Relaxed structures from a DFT study of an O vacancy near the interface of amorphous Al2O3 on bixbyite In2O3(001)

They can include metastable forms and reference structures, such as a clean host or a free molecule. Learned potentials proposed many of the starting structures, and made any amorphous part.

A reaction's end (Al44H2In48O137), relaxed in r2SCAN:
231
Lattice="10.1571 0 0 0 10.1571 0 0 0 26.5713" pbc="T T T"
O 9.577 3.241 0.026
O 6.489 4.037 0.137
O 1.953 4.572 0.326
O 3.861 9.464 0.358
In 2.652 7.776 0.967
In 7.861 2.688 1.132
In 0.056 4.97 1.122
In 7.596 7.76 1.138
In 0.202 9.837 1.06
In 5.282 0.574 1.242
In 2.699 2.796 1.231
In 5.334 5.444 1.258
O 9.309 1.242 2.096
O 6.298 9.099 2.13
O 4.193 4.038 2.229
O 1.175 6.454 2.161
O 3.99 6.796 2.334
O 1.704 9.185 2.416
O 3.655 1.343 2.539
O 8.719 4.132 2.503
O 6.782 6.345 2.525
O 9.062 8.664 2.47
O 6.493 1.74 2.624
O 1.359 3.633 2.689
In 7.817 0.121 3.326
In 2.642 5.249 3.319
In 9.965 2.674 3.693
In 0.465 7.777 3.665
In 5.509 7.766 3.67
In 4.906 2.682 3.764
In 2.655 0.162 3.992
In 7.776 5.231 4.071
O 1.34 1.705 4.837
O 6.432 3.68 4.83
O 9.093 6.814 4.807
O 3.993 8.728 4.755
O 8.732 1.271 4.871
O 3.646 4.143 4.906
O 1.72 6.361 4.887
O 6.78 9.193 4.854
O 6.306 6.442 5.239
O 1.243 9.116 5.215
O 4.09 1.338 5.276
O 9.197 4.035 5.269
In 0.146 0.499 6.23
In 2.677 2.709 6.229
In 7.768 2.698 6.236
In 5.21 4.901 6.245
In 0.15 5.589 6.228
In 2.665 7.78 6.22
In 7.745 7.782 6.216
In 5.22 9.97 6.21
O 6.329 1.364 7.183
O 1.261 4.051 7.206
O 4.091 6.443 7.198
O 9.176 9.121 7.178
O 3.635 9.21 7.543
O 1.712 1.283 7.584
O 9.109 1.729 7.644
O 6.791 4.129 7.559
O 8.723 6.364 7.554
O 6.403 8.754 7.625
O 4.017 3.665 7.674
O 1.33 6.821 7.652
In 7.747 0.168 8.408
In 2.676 5.246 8.438
In 0.495 2.704 8.767
In 5.565 2.707 8.78
In 4.858 7.796 8.755
In 9.944 7.788 8.765
In 2.674 0.168 9.108
In 7.764 5.25 9.094
O 6.413 6.831 9.835
O 6.787 1.284 9.944
O 4.011 1.734 9.927
O 9.111 3.666 9.864
O 1.325 8.763 9.887
O 8.719 9.218 9.938
O 1.711 4.128 9.982
O 3.63 6.386 9.963
O 6.366 4.068 10.304
O 9.189 6.438 10.33
O 4.087 9.156 10.316
O 1.248 1.365 10.358
In 5.191 0.536 11.331
In 2.678 2.682 11.347
In 7.782 2.714 11.28
In 0.135 4.881 11.299
In 5.248 5.612 11.28
In 2.679 7.825 11.3
In 7.725 7.798 11.282
In 0.119 9.998 11.311
O 4.138 4.035 12.159
O 6.282 9.138 12.235
O 1.231 6.434 12.325
O 9.175 1.373 12.375
O 6.421 1.819 12.637
O 8.75 4.122 12.635
O 6.802 6.37 12.604
O 9.096 8.768 12.647
O 1.353 3.651 12.746
O 4.029 6.881 12.679
O 1.684 9.192 12.663
O 3.626 1.305 12.843
In 7.672 0.135 13.436
In 2.729 5.275 13.364
In 0.406 7.735 13.802
In 4.926 2.741 13.861
In 9.989 2.732 13.917
In 5.516 7.75 13.931
In 7.874 5.318 14.147
In 2.573 0.064 14.284
O 3.819 4.26 14.794
O 8.92 6.989 14.876
O 6.981 8.966 14.89
O 4.165 9.036 15.007
O 1.07 1.417 15.071
O 6.726 3.575 15.084
O 8.687 1.13 15.199
O 5.811 1.244 15.207
O 6.107 6.152 15.25
O 2.119 6.298 15.218
O 9.347 4.178 15.33
O 1.114 8.909 15.441
Al 7.262 2.006 15.79
Al 8.005 8.081 15.954
Al 4.792 0.133 16.092
Al 10.142 0.179 16.088
O 3.352 1.16 16.25
Al 6.039 4.747 16.253
Al 3.064 4.94 16.264
O 1.611 3.88 16.403
Al 1.693 7.332 16.645
Al 1.926 2.095 16.708
Al 0.07 4.793 16.708
O 9.146 9.066 16.925
O 4.639 4.084 17.093
O 0.138 6.522 17.197
O 7.468 4.884 17.389
O 7.07 7.604 17.361
O 0.634 1.09 17.518
O 7.337 2.063 17.559
O 2.886 6.152 17.598
O 5.599 9.904 17.587
O 1.484 8.524 18.011
O 9.779 3.95 18.3
O 2.47 2.774 18.439
Al 8.018 3.488 18.407
Al 7.596 6.323 18.406
Al 9.889 8.123 18.355
Al 4.19 3.2 18.541
Al 5.873 8.308 18.581
Al 6.549 0.815 18.716
O 4.155 8.015 18.967
Al 0.758 0.703 19.253
Al 1.109 3.577 19.325
O 5.069 1.836 19.366
Al 3.398 6.257 19.357
O 6.225 6.609 19.414
O 8.916 6.939 19.448
Al 2.612 8.734 19.352
O 4.314 4.598 19.6
O 6.851 9.41 19.599
O 9.757 9.525 19.604
O 2.456 0.286 19.749
O 6.963 3.922 19.727
O 7.748 1.447 20.064
O 0.307 2.192 20.143
O 1.907 4.866 20.217
O 2.102 7.32 20.262
Al 5.933 5.323 20.6
Al 8.268 9.822 20.667
Al 3.901 1.095 20.769
Al 6.474 2.572 20.901
O 4.291 6.282 21.183
Al 3.634 4.215 21.316
Al 8.569 6.766 21.251
Al 9.245 2.267 21.524
Al 1.66 6.174 21.601
O 5.523 1.24 21.748
O 5.41 3.941 21.759
O 7.298 5.674 21.756
O 7.918 8.36 21.796
O 3.74 9.478 21.751
O 9.227 0.539 22.014
O 10.057 6.11 21.996
O 7.739 2.934 22.11
Al 4 7.718 22.186
O 0.129 3.395 22.472
O 2.466 4.696 22.62
O 2.402 7.348 22.843
Al 1.811 2.923 22.854
O 1.556 1.051 22.999
Al 6.946 4.229 23.088
Al 2.992 0.014 23.189
H 3.799 2.705 23.318
Al 6.971 8.273 23.34
Al 0.047 0.115 23.417
Al 9.972 4.952 23.412
Al 5.804 1.162 23.484
O 5.237 7.722 23.488
H 3.736 3.273 23.805
O 0.105 8.598 23.951
O 6.971 10.004 23.965
O 4.235 0.767 24.174
O 6.193 2.717 24.184
O 8.443 4.661 24.176
O 6.116 5.357 24.193
O 7.962 7.346 24.439
Al 1.748 7.733 24.507
O 1.541 3.3 24.618
O 0.825 5.95 24.578
O 2.468 9.377 24.633
O 9.506 1.078 24.796
Al 4.839 6.372 24.884
Al 2.302 4.971 25.232
O 4.092 4.598 25.345
Al 7.495 5.774 25.276
Al 7.951 0.345 25.382
O 3.124 6.817 25.428
Al 9.468 7.748 25.387
Al 0.45 2.293 25.59
Al 5.289 3.284 25.585
Al 3.244 0.454 25.747
O 6.018 6.742 26.289
O 0.884 8.097 26.334
O 8.621 9.133 26.304
O 4.221 2.018 26.419
O 1.608 1.211 26.507
O 6.954 1.16 26.522
O 8.79 6.334 26.56

A reaction's end (Al44H2In48O137), relaxed in r2SCAN:
231
Lattice="10.1571 0 0 0 10.1571 0 0 0 26.5713" pbc="T T T"
O 9.605 3.301 0.048
O 8.833 6.385 0.002
O 6.473 4.067 0.129
O 3.882 9.539 0.339
O 2.022 4.649 0.393
In 2.692 7.841 0.977
In 7.869 2.742 1.134
In 7.619 7.806 1.141
In 0.225 9.89 1.071
In 5.306 0.627 1.234
In 0.086 5.013 1.154
In 2.722 2.831 1.252
In 5.371 5.478 1.282
O 9.323 1.287 2.098
O 6.311 9.14 2.126
O 4.217 4.079 2.249
O 1.196 6.506 2.173
O 4.016 6.838 2.336
O 1.725 9.23 2.42
O 3.674 1.376 2.544
O 8.727 4.172 2.51
O 6.813 6.39 2.535
O 9.081 8.709 2.475
O 6.508 1.781 2.63
O 1.368 3.67 2.701
In 7.825 0.157 3.326
In 2.661 5.287 3.322
In 9.975 2.703 3.7
In 0.473 7.811 3.674
In 5.528 7.802 3.673
In 4.918 2.709 3.776
In 2.671 0.19 4
In 7.784 5.258 4.084
O 1.347 1.725 4.838
O 6.441 3.705 4.836
O 9.104 6.838 4.811
O 4.001 8.749 4.759
O 8.741 1.294 4.872
O 3.651 4.164 4.914
O 1.728 6.382 4.892
O 6.792 9.218 4.855
O 6.308 6.464 5.243
O 1.255 9.137 5.218
O 4.097 1.358 5.281
O 9.202 4.054 5.274
In 0.149 0.512 6.23
In 2.679 2.725 6.232
In 7.772 2.713 6.239
In 0.156 5.606 6.231
In 2.67 7.794 6.225
In 7.749 7.798 6.219
In 5.222 9.982 6.215
In 5.213 4.919 6.251
O 6.334 1.374 7.176
O 1.258 4.059 7.21
O 4.089 6.452 7.203
O 9.182 9.129 7.177
O 3.637 9.219 7.545
O 1.714 1.291 7.584
O 9.11 1.735 7.642
O 6.788 4.135 7.559
O 8.72 6.368 7.554
O 6.401 8.761 7.626
O 4.016 3.675 7.678
O 1.331 6.829 7.656
In 7.75 0.17 8.404
In 2.669 5.247 8.443
In 0.494 2.704 8.767
In 5.557 2.703 8.775
In 4.856 7.798 8.757
In 9.935 7.784 8.77
In 2.661 0.162 9.109
In 7.759 5.248 9.094
O 6.404 6.821 9.832
O 6.777 1.275 9.929
O 4 1.726 9.922
O 9.102 3.66 9.857
O 1.317 8.753 9.892
O 8.707 9.207 9.935
O 1.705 4.118 9.991
O 3.626 6.377 9.963
O 6.352 4.058 10.298
O 9.179 6.428 10.333
O 4.07 9.142 10.316
O 1.231 1.353 10.357
In 5.181 0.52 11.318
In 2.662 2.66 11.349
In 7.774 2.7 11.267
In 0.119 4.862 11.306
In 5.231 5.592 11.274
In 2.667 7.806 11.302
In 7.71 7.779 11.283
In 0.105 9.98 11.312
O 4.123 4.014 12.176
O 6.264 9.117 12.22
O 1.228 6.404 12.313
O 9.157 1.347 12.37
O 6.408 1.806 12.604
O 8.732 4.098 12.624
O 6.777 6.34 12.599
O 9.079 8.751 12.64
O 4.007 6.849 12.681
O 1.662 9.161 12.673
O 3.601 1.276 12.833
O 1.344 3.622 12.763
In 7.639 0.11 13.434
In 2.725 5.241 13.376
In 4.907 2.705 13.84
In 0.375 7.694 13.778
In 9.977 2.676 13.907
In 5.501 7.708 13.926
In 7.816 5.261 14.15
In 2.569 0.016 14.289
O 3.838 4.228 14.841
O 8.896 6.93 14.837
O 6.981 8.9 14.864
O 4.161 8.997 14.987
O 5.808 1.186 15.111
O 1.053 1.344 15.081
O 6.641 3.546 15.094
O 8.667 1.09 15.194
O 2.047 6.211 15.2
O 9.269 4.086 15.3
O 6.065 6.118 15.261
O 1.091 8.825 15.463
Al 7.228 1.973 15.756
Al 7.992 8.012 15.936
Al 4.821 0.089 16.062
Al 10.119 0.129 16.09
O 3.364 1.105 16.246
Al 5.927 4.709 16.27
Al 2.987 4.857 16.26
O 1.545 3.791 16.402
Al 1.56 7.254 16.607
Al 1.925 2.01 16.726
Al 10.132 4.693 16.68
O 9.118 9.02 16.911
O 4.557 4.092 17.242
O 0.024 6.416 17.154
O 7.378 4.849 17.387
O 7.099 7.542 17.369
O 5.813 9.909 17.438
O 0.653 0.981 17.54
O 7.273 2.056 17.508
O 2.772 6.081 17.558
O 1.387 8.33 18.076
O 9.648 3.781 18.208
Al 7.904 3.442 18.388
Al 7.531 6.256 18.438
Al 9.782 8.086 18.361
O 2.408 2.72 18.461
Al 5.918 8.332 18.516
Al 6.571 0.803 18.659
Al 4.119 3.157 18.694
O 4.231 8.297 18.721
Al 0.943 3.472 19.233
Al 2.676 8.59 19.238
Al 0.783 0.596 19.286
O 5.034 1.718 19.302
Al 2.829 5.759 19.27
O 6.166 6.598 19.451
O 8.868 6.904 19.463
O 6.841 9.419 19.598
O 9.716 9.474 19.622
O 2.441 0.097 19.747
O 6.848 3.909 19.707
O 3.995 4.495 19.895
O 1.377 4.989 19.925
O 7.756 1.464 19.992
O 0.332 2.106 20.174
O 2.445 7.181 20.313
Al 4.058 0.78 20.631
Al 5.998 5.362 20.695
Al 8.244 9.849 20.671
Al 6.565 2.543 20.925
H 3.17 2.046 21.134
Al 8.568 6.815 21.268
Al 9.365 2.267 21.594
Al 1.598 6.271 21.616
O 5.613 1.188 21.713
O 4.584 6.135 21.668
O 5.594 3.876 21.821
Al 3.926 4.415 21.843
O 7.412 5.631 21.766
O 7.88 8.39 21.813
O 3.832 9.453 21.783
O 9.252 0.534 22.026
O 7.844 2.918 22.111
O 10.047 6.231 22.061
Al 4.056 7.699 22.261
O 2.299 4.799 22.385
O 0.189 3.421 22.529
H 3.568 3.027 22.945
O 2.408 7.41 22.85
O 1.594 1.129 22.975
Al 1.888 3.013 22.952
Al 7.048 4.224 23.115
Al 3.036 0.096 23.157
Al 0.1 0.163 23.429
Al 10.03 5.006 23.435
Al 6.989 8.344 23.39
Al 5.819 1.216 23.464
O 5.26 7.828 23.611
O 0.143 8.653 23.969
O 6.994 10.071 23.987
O 4.234 0.901 24.148
O 6.242 2.755 24.181
O 8.511 4.688 24.211
O 6.185 5.396 24.194
O 8.003 7.397 24.455
Al 1.789 7.807 24.527
O 0.88 6.01 24.602
O 2.506 9.456 24.605
O 1.575 3.409 24.674
O 9.545 1.142 24.795
Al 4.897 6.429 24.892
O 4.098 4.664 25.221
Al 2.336 5.062 25.31
Al 7.546 5.821 25.284
Al 7.986 0.409 25.387
Al 9.506 7.806 25.402
Al 5.277 3.351 25.532
O 3.166 6.888 25.466
Al 0.473 2.362 25.602
Al 3.269 0.537 25.728
O 6.062 6.77 26.308
O 0.927 8.165 26.339
O 8.656 9.191 26.309
O 4.238 2.091 26.413
O 6.99 1.204 26.538
O 1.631 1.276 26.506

A reaction's end (Al44H2In48O137), relaxed in r2SCAN:
231
Lattice="10.1571 0 0 0 10.1571 0 0 0 26.5713" pbc="T T T"
O 9.488 3.219 0.026
O 6.429 4 0.087
O 3.81 9.388 0.284
O 1.904 4.536 0.362
In 2.583 7.728 0.984
In 0.148 9.808 1.121
In 5.21 0.501 1.244
In 7.778 2.665 1.158
In 0.005 4.926 1.172
In 7.574 7.71 1.174
In 2.656 2.747 1.276
In 5.311 5.394 1.281
O 9.243 1.224 2.083
O 6.257 9.052 2.109
O 4.162 3.976 2.218
O 1.126 6.432 2.155
O 3.953 6.748 2.305
O 1.675 9.141 2.4
O 3.614 1.283 2.525
O 8.661 4.101 2.503
O 6.754 6.299 2.521
O 9.03 8.63 2.468
O 6.435 1.691 2.6
O 1.304 3.611 2.69
In 7.77 0.097 3.345
In 2.616 5.218 3.335
In 9.928 2.64 3.716
In 0.437 7.742 3.694
In 5.472 7.725 3.684
In 4.886 2.645 3.777
In 2.63 0.125 4.01
In 7.752 5.201 4.096
O 3.962 8.699 4.747
O 1.323 1.679 4.828
O 6.416 3.642 4.833
O 9.068 6.782 4.808
O 6.747 9.158 4.846
O 8.705 1.236 4.875
O 3.632 4.116 4.899
O 1.7 6.333 4.888
O 6.287 6.415 5.238
O 1.221 9.085 5.213
O 4.072 1.31 5.267
O 9.185 4.006 5.27
In 0.136 0.474 6.237
In 2.668 2.686 6.231
In 7.755 2.675 6.249
In 5.198 4.875 6.25
In 0.142 5.555 6.238
In 2.655 7.755 6.227
In 7.734 7.759 6.219
In 5.21 9.955 6.213
O 6.314 1.349 7.199
O 1.262 4.029 7.217
O 4.092 6.425 7.206
O 9.168 9.098 7.178
O 3.638 9.189 7.538
O 1.71 1.26 7.577
O 6.792 4.119 7.57
O 8.729 6.346 7.556
O 6.407 8.74 7.624
O 9.106 1.715 7.65
O 4.016 3.643 7.679
O 1.339 6.79 7.659
In 7.744 0.155 8.398
In 2.689 5.229 8.441
In 4.871 7.778 8.739
In 9.956 7.774 8.749
In 0.502 2.688 8.758
In 5.583 2.71 8.788
In 2.7 0.165 9.092
In 7.786 5.235 9.093
O 6.433 6.825 9.838
O 4.041 1.732 9.94
O 9.144 3.666 9.882
O 1.342 8.757 9.865
O 8.723 9.215 9.936
O 6.825 1.284 9.966
O 1.733 4.127 10.004
O 3.664 6.358 9.99
O 6.404 4.062 10.34
O 9.212 6.438 10.345
O 4.118 9.147 10.311
O 1.28 1.373 10.354
In 0.123 10.008 11.242
In 5.238 0.526 11.299
In 2.709 2.694 11.326
In 7.84 2.717 11.285
In 0.173 4.884 11.294
In 5.298 5.631 11.287
In 2.705 7.808 11.255
In 7.734 7.794 11.253
O 4.18 4.061 12.17
O 1.274 6.419 12.344
O 6.295 9.14 12.272
O 9.264 1.381 12.415
O 6.847 6.388 12.637
O 9.094 8.771 12.623
O 1.672 9.177 12.592
O 6.498 1.81 12.657
O 8.836 4.116 12.687
O 4.059 6.951 12.739
O 3.686 1.332 12.845
O 1.446 3.646 12.807
In 7.744 0.141 13.4
In 2.797 5.291 13.371
In 0.376 7.734 13.72
In 5.008 2.804 13.779
In 5.567 7.814 13.944
In 10.093 2.735 13.953
In 2.567 0.049 14.117
In 7.967 5.352 14.148
O 3.982 4.344 14.822
O 7.034 9.033 14.91
O 8.985 6.997 14.97
O 6.855 3.629 15.057
O 8.824 1.149 15.223
O 1.319 1.43 15.226
O 5.832 1.379 15.247
O 2.192 6.293 15.246
O 4.085 9.286 15.197
O 6.163 6.232 15.276
O 1.104 8.909 15.342
O 9.491 4.183 15.413
Al 7.369 2.044 15.743
Al 8.065 8.149 15.972
Al 0.082 0.16 16.153
Al 4.752 0.415 16.191
Al 6.054 4.765 16.169
Al 3.197 5.029 16.272
Al 1.759 7.459 16.52
O 1.77 3.966 16.558
Al 0.216 4.86 16.758
O 3.655 1.651 16.923
Al 1.947 2.183 16.857
O 9.225 9.047 16.999
O 4.726 4.179 17.151
O 7.518 4.932 17.341
O 0.337 6.563 17.306
O 7.025 7.693 17.345
O 7.474 2.088 17.529
O 5.7 10.033 17.544
O 0.648 1.15 17.587
O 3.178 6.328 17.559
O 1.601 8.704 17.799
Al 4.133 2.968 18.34
Al 8.111 3.556 18.313
Al 7.534 6.373 18.32
O 9.844 4.045 18.379
Al 5.883 8.506 18.435
Al 10.089 8.071 18.477
Al 6.706 0.872 18.674
O 2.378 2.826 18.713
Al 4.153 6.247 19.046
O 4.234 8.165 19.075
O 5.997 6.381 19.195
Al 2.561 8.671 19.226
Al 0.815 0.752 19.303
O 5.148 1.744 19.385
O 8.776 6.975 19.43
Al 1.064 3.672 19.513
O 4.293 4.436 19.546
O 6.825 9.427 19.601
O 9.792 9.573 19.619
O 2.561 0.218 19.71
O 7.047 3.803 19.666
O 1.439 7.605 20.031
O 7.792 1.399 20.096
O 0.324 2.203 20.26
Al 6.062 5.072 20.464
Al 4.237 0.553 20.552
O 1.824 4.905 20.559
Al 8.287 9.812 20.671
H 2.959 1.831 20.864
Al 6.452 2.482 20.876
O 4.155 6.283 21.034
Al 3.624 4.502 21.241
Al 8.44 6.809 21.22
Al 1.357 6.473 21.33
H 3.411 2.103 21.421
Al 9.195 2.231 21.565
O 7.213 5.681 21.64
O 5.515 1.115 21.728
O 5.416 3.887 21.66
O 3.747 9.35 21.723
O 7.823 8.382 21.788
O 9.895 6.141 21.964
O 9.179 0.507 22.052
O 7.683 2.9 22.11
Al 3.97 7.61 22.194
O 2.974 3.615 22.544
O 0.07 3.385 22.552
O 2.32 7.199 22.685
O 1.514 0.954 22.879
Al 1.627 2.754 23.079
Al 6.83 4.157 23.099
Al 2.951 10.099 23.134
Al 0.004 0.029 23.426
Al 9.848 4.964 23.366
Al 6.89 8.278 23.352
Al 5.703 1.144 23.493
O 5.174 7.695 23.458
O 0.058 8.5 23.896
O 6.871 9.996 23.979
O 4.079 0.846 24.088
O 6.073 2.712 24.137
O 8.337 4.656 24.134
O 6.038 5.368 24.109
O 0.905 5.752 24.409
O 7.896 7.341 24.413
Al 1.685 7.614 24.483
O 2.439 9.271 24.538
O 9.468 1.023 24.776
O 1.533 3.135 24.763
Al 4.771 6.275 24.918
O 4.051 4.527 25.338
Al 2.282 4.858 25.283
Al 7.403 5.762 25.263
O 3.071 6.731 25.333
Al 7.885 0.333 25.392
Al 9.379 7.758 25.402
Al 5.202 3.199 25.6
Al 3.155 0.403 25.729
Al 0.364 2.201 25.696
O 0.851 7.958 26.23
O 5.963 6.677 26.259
O 8.579 9.131 26.3
O 4.131 1.939 26.4
O 1.525 1.08 26.52
O 6.857 1.171 26.472
O 8.736 6.312 26.509

A reaction's end (Al44H2In48O137), relaxed in r2SCAN:
231
Lattice="10.1571 0 0 0 10.1571 0 0 0 26.5713" pbc="T T T"
O 9.598 3.206 0.04
O 6.616 4.061 0.088
O 3.859 9.426 0.247
O 1.978 4.651 0.26
In 2.644 7.752 0.936
In 7.879 2.675 1.144
In 2.728 2.834 1.143
In 0.085 4.959 1.073
In 7.605 7.729 1.135
In 0.218 9.814 1.051
In 5.252 0.542 1.214
In 5.298 5.404 1.177
O 9.318 1.219 2.093
O 6.29 9.082 2.11
O 4.207 4.018 2.225
O 1.165 6.449 2.152
O 3.982 6.779 2.288
O 1.716 9.158 2.405
O 3.645 1.331 2.504
O 8.746 4.125 2.499
O 6.754 6.308 2.498
O 9.062 8.649 2.466
O 6.486 1.72 2.61
O 1.38 3.616 2.632
In 7.812 0.11 3.309
In 2.641 5.236 3.291
In 5.502 7.739 3.637
In 4.902 2.662 3.742
In 9.983 2.671 3.667
In 0.466 7.763 3.657
In 2.655 0.156 3.965
In 7.771 5.217 4.045
O 3.994 8.711 4.737
O 1.342 1.703 4.825
O 6.427 3.666 4.822
O 9.091 6.802 4.801
O 6.777 9.178 4.838
O 8.734 1.263 4.858
O 3.641 4.133 4.895
O 1.723 6.345 4.877
O 6.303 6.431 5.226
O 1.246 9.111 5.204
O 4.085 1.325 5.261
O 9.2 4.025 5.259
In 0.143 0.494 6.213
In 2.677 2.702 6.216
In 7.768 2.689 6.217
In 5.207 4.89 6.227
In 0.147 5.579 6.216
In 2.666 7.771 6.204
In 7.741 7.772 6.199
In 5.22 9.956 6.188
O 6.325 1.355 7.173
O 1.26 4.046 7.209
O 4.091 6.433 7.197
O 9.173 9.116 7.17
O 3.634 9.202 7.535
O 1.708 1.28 7.578
O 9.106 1.726 7.639
O 6.79 4.12 7.557
O 8.721 6.359 7.553
O 1.33 6.816 7.646
O 6.401 8.744 7.616
O 4.014 3.657 7.67
In 7.743 0.162 8.393
In 2.675 5.242 8.432
In 4.854 7.792 8.744
In 0.49 2.702 8.758
In 5.567 2.703 8.769
In 9.94 7.784 8.754
In 2.671 0.167 9.097
In 7.759 5.247 9.088
O 6.406 6.83 9.84
O 6.789 1.284 9.937
O 4.008 1.739 9.933
O 9.112 3.668 9.874
O 1.319 8.76 9.885
O 8.711 9.214 9.934
O 1.706 4.131 9.991
O 3.627 6.383 9.969
O 6.36 4.069 10.31
O 9.184 6.437 10.335
O 4.08 9.155 10.313
O 1.244 1.367 10.355
In 5.189 0.536 11.316
In 2.667 2.687 11.346
In 7.786 2.718 11.277
In 0.134 4.884 11.307
In 5.245 5.617 11.284
In 2.673 7.825 11.296
In 7.717 7.794 11.279
In 0.109 9.999 11.297
O 4.126 4.049 12.181
O 6.272 9.139 12.232
O 1.23 6.434 12.34
O 9.181 1.378 12.381
O 6.417 1.823 12.62
O 6.795 6.372 12.623
O 9.084 8.768 12.644
O 8.757 4.125 12.662
O 4.017 6.889 12.695
O 1.671 9.198 12.659
O 1.363 3.656 12.776
O 3.608 1.323 12.855
In 7.669 0.139 13.42
In 2.728 5.282 13.399
In 4.922 2.77 13.829
In 0.391 7.743 13.796
In 9.99 2.74 13.939
In 5.5 7.759 13.938
In 7.875 5.322 14.173
In 2.533 0.086 14.278
O 3.886 4.319 14.845
O 8.924 6.988 14.903
O 6.967 8.975 14.878
O 4.141 9.087 15.01
O 1.07 1.441 15.13
O 6.717 3.6 15.058
O 8.68 1.135 15.194
O 5.794 1.288 15.169
O 2.086 6.285 15.24
O 6.108 6.173 15.287
O 9.353 4.163 15.389
O 1.083 8.927 15.431
Al 7.258 2.033 15.756
Al 7.98 8.084 15.941
Al 4.764 0.208 16.064
Al 10.132 0.195 16.12
Al 5.983 4.726 16.244
Al 3.083 4.957 16.308
O 3.343 1.209 16.353
O 1.633 3.905 16.486
Al 1.685 7.338 16.645
Al 1.903 2.118 16.8
Al 0.068 4.784 16.778
O 9.101 9.079 16.929
O 4.627 4.062 17.185
O 0.159 6.514 17.258
O 7.444 4.873 17.384
O 7.027 7.626 17.354
O 7.328 2.111 17.515
O 5.672 9.996 17.499
O 0.603 1.102 17.58
O 3.031 6.248 17.575
O 1.414 8.565 17.957
Al 9.821 8.136 18.344
Al 8.012 3.487 18.432
O 9.776 3.97 18.4
Al 7.426 6.301 18.394
Al 5.878 8.453 18.456
O 2.407 2.807 18.579
Al 4.137 3.189 18.645
Al 6.583 0.877 18.665
O 4.197 8.221 18.896
Al 2.579 8.743 19.232
Al 0.762 0.719 19.327
Al 3.792 6.404 19.265
O 5.91 6.483 19.26
O 5.032 1.769 19.413
O 8.732 6.975 19.422
Al 1.087 3.624 19.508
O 6.811 9.452 19.577
O 9.739 9.518 19.648
O 6.869 3.907 19.695
O 4.165 4.581 19.718
O 2.464 0.233 19.769
O 7.754 1.486 19.96
O 2.213 7.262 20.062
O 0.322 2.194 20.264
O 1.739 4.834 20.62
Al 5.879 5.224 20.6
Al 4.219 0.641 20.729
Al 8.218 9.905 20.688
Al 6.523 2.541 20.909
Al 8.426 6.853 21.227
O 4.335 6.245 21.28
Al 1.455 6.421 21.388
H 2.77 2.961 21.564
Al 3.591 4.455 21.574
O 5.769 1.082 21.729
Al 9.369 2.339 21.694
O 7.213 5.708 21.689
O 3.888 9.287 21.719
H 3.377 1.389 21.814
O 5.392 3.858 21.781
O 7.815 8.43 21.8
O 9.931 6.263 21.95
O 9.175 0.59 22.055
O 7.806 3.011 22.057
Al 3.998 7.636 22.309
O 0.194 3.548 22.594
O 2.3 7.299 22.705
Al 3.018 0.189 22.97
O 1.476 1.141 22.987
Al 1.849 3.021 23.017
Al 6.91 4.207 23.098
O 2.839 4.605 23.21
Al 0.046 0.129 23.433
Al 9.885 5.111 23.395
Al 6.95 8.283 23.395
Al 5.81 1.156 23.494
O 5.239 7.705 23.575
O 0.099 8.611 23.923
O 6.931 9.986 24.04
O 4.179 0.933 24.094
O 6.206 2.723 24.158
O 8.4 4.665 24.152
O 6.082 5.339 24.182
O 7.98 7.304 24.413
Al 1.751 7.755 24.42
O 2.54 9.382 24.394
O 0.749 6.02 24.551
O 9.485 1.061 24.814
O 1.638 3.175 24.769
Al 4.868 6.381 24.925
Al 2.422 4.933 25.107
Al 7.474 5.734 25.306
O 3.128 6.794 25.268
Al 7.956 0.307 25.422
Al 9.509 7.681 25.358
Al 3.232 0.423 25.634
Al 0.454 2.226 25.63
Al 5.353 3.272 25.607
O 4.226 4.653 25.663
O 6.067 6.762 26.286
O 0.946 8.123 26.269
O 8.649 9.084 26.3
O 4.257 1.998 26.402
O 1.613 1.119 26.5
O 6.957 1.153 26.532
O 8.812 6.313 26.553
